Relaxed crystal structures

Ca4CoNi2C5 (C2/m), relaxed in r2SCAN+rVV10:
{"group": "C2/m", "cell": {"a": 11.039, "b": 3.755, "c": 9.707, "beta": 112.9}, "sites": [["Ca", "4i", 0.0998, 0, 0.3979], ["Ca", "4i", 0.2543, 0, 0.8362], ["Co", "2a", 0, 0, 0], ["Ni", "4i", 0.458, 0, 0.1634], ["C", "2b", 0, 0.5, 0], ["C", "4i", 0.3266, 0, 0.3888], ["C", "4i", 0.3979, 0, 0.31]]}

Mg4CoNi2C5 (P-1), relaxed in r2SCAN+rVV10:
{"group": "P-1", "cell": {"a": 3.615, "b": 5.458, "c": 8.156, "alpha": 80.22, "beta": 77.81, "gamma": 76.01}, "sites": [["Mg", "2i", 0.1279, 0.1799, 0.6041], ["Mg", "2i", 0.2371, 0.3321, 0.1605], ["Co", "1a", 0, 0, 0], ["Ni", "2i", 0.4704, 0.2726, 0.835], ["C", "1d", 0.5, 0, 0], ["C", "2i", 0.2624, 0.7628, 0.6014], ["C", "2i", 0.374, 0.547, 0.6879]]}

TaNb4C4 (C2/m), relaxed in r2SCAN+rVV10:
{"group": "C2/m", "cell": {"a": 10.417, "b": 3.156, "c": 7.713, "beta": 119.78}, "sites": [["Ta", "2a", 0, 0, 0], ["Nb", "4i", 0.2053, 0, 0.8051], ["Nb", "4i", 0.3947, 0, 0.6074], ["C", "4i", 0.199, 0, 0.3023], ["C", "4i", 0.399, 0, 0.098]]}

Nb4SiC3 (P63/mmc), relaxed in r2SCAN+rVV10:
{"group": "P6_3/mmc", "cell": {"a": 3.185, "c": 22.796}, "sites": [["Nb", "4e", 0, 0, 0.1653], ["Nb", "4f", "1/3", "2/3", 0.058], ["Si", "2c", "1/3", "2/3", 0.25], ["C", "2a", 0, 0, 0], ["C", "4f", "1/3", "2/3", 0.6134]]}

Nb5Al2C3 (R-3m), relaxed in r2SCAN+rVV10:
{"group": "R-3m", "cell": {"a": 3.104, "c": 49.658}, "sites": [["Nb", "3a", 0, 0, 0], ["Nb", "6c", 0, 0, 0.1917], ["Nb", "6c", 0, 0, 0.2817], ["Al", "6c", 0, 0, 0.0966], ["C", "3b", 0, 0, 0.5], ["C", "6c", 0, 0, 0.3599]]}

Li2Nb5C3 (R-3m), relaxed in r2SCAN+rVV10:
{"group": "R-3m", "cell": {"a": 3.121, "c": 53.376}, "sites": [["Nb", "3a", 0, 0, 0], ["Nb", "6c", 0, 0, 0.1891], ["Nb", "6c", 0, 0, 0.2864], ["Li", "6c", 0, 0, 0.0951], ["C", "3b", 0, 0, 0.5], ["C", "6c", 0, 0, 0.3586]]}

Nb5Al2C3 (R-3m), relaxed in optB88-vdW:
{"group": "R-3m", "cell": {"a": 3.128, "c": 49.61}, "sites": [["Nb", "3a", 0, 0, 0], ["Nb", "6c", 0, 0, 0.1917], ["Nb", "6c", 0, 0, 0.2817], ["Al", "6c", 0, 0, 0.0967], ["C", "3b", 0, 0, 0.5], ["C", "6c", 0, 0, 0.3601]]}

Ti2C (Fd-3m), relaxed in optB88-vdW:
{"group": "Fd-3m", "origin": 2, "cell": {"a": 8.613}, "sites": [["Ti", "32e", 0.2443, 0.2443, 0.2443], ["C", "16c", 0, 0, 0]]}
